Computed properties of Ag4In4TeSe7 (P1)

This crystal was derived from AgInTe2 (Pna21; itself a constructed crystal) by rearranging the Ag and In atoms into a pattern of space group P21, then replacing 87.5% of the Te by Se in an ordered pattern.

Method
VASP relaxed the cell in r2SCAN, with PBE PAW potentials (Se, Ag, In_d, Te), a 450 eV cutoff, Gaussian smearing of 0.02 eV. That geometry also served for the hybrid HSE06 (VASP). A copy was also relaxed with PBEsol (VASP).

Computing times, on virtual CPUs of a shared Intel Xeon server
Method | k-points | One run
r2SCAN (VASP) | 4×3×4 | not given
r2SCAN (GPAW) | 4×3×4 | 27 min on 8 CPUs
PBEsol (VASP) | 4×3×4 | not given
MS0 (VASP) | 4×3×4 | not given
HSE12s (VASP) | 2×2×2 | not given
HSE06 (VASP) | 2×2×2 | not given
One run is the wall time to compute the 16-atom cell from scratch, at fixed geometry with those k-points, plus any analysis of its bands, orbitals and charges, which differs between methods.

Spin-orbit coupling is left out of the properties listed below, though the crystal holds Te.

Structure
The crystal is triclinic (P1). Its primitive cell in extended XYZ format, in Å:
16
Lattice="7.4357 0.0211 0.0052 -0.0085 8.7879 -0.0182 0.005 -0.0151 7.0909" pbc="T T T"
Ag 0.753 1.039 7.026
Ag 6.831 7.701 3.451
Ag 2.996 5.448 3.465
Ag 4.558 7.705 0.111
In 4.332 3.301 0.079
In 0.665 5.509 7.073
In 6.88 3.291 3.615
In 3.125 1.1 3.538
Se 0.545 5.437 4.449
Se 6.867 3.308 0.921
Se 3.23 1.129 0.912
Se 0.642 1.124 4.377
Se 7.054 7.683 0.856
Se 3.146 5.463 0.833
Se 4.363 3.303 4.481
Te 4.3 7.638 4.464

Properties
Property | Method and value
Band gap (eV) | r2SCAN gives 0.07, HSE06 gives 0.56, PBEsol gives 0.00
Formation energy (eV/atom) | r2SCAN gives −0.473, PBEsol gives −0.315
Volume per atom (Å³) | r2SCAN gives 28.96, PBEsol gives 28.11

The r2SCAN gap is so narrow that the bands may be crossed or inverted.

Stability
At 0 K, the machine-learned potential MACE-MPA-0 finds no imaginary vibration at the zone centre.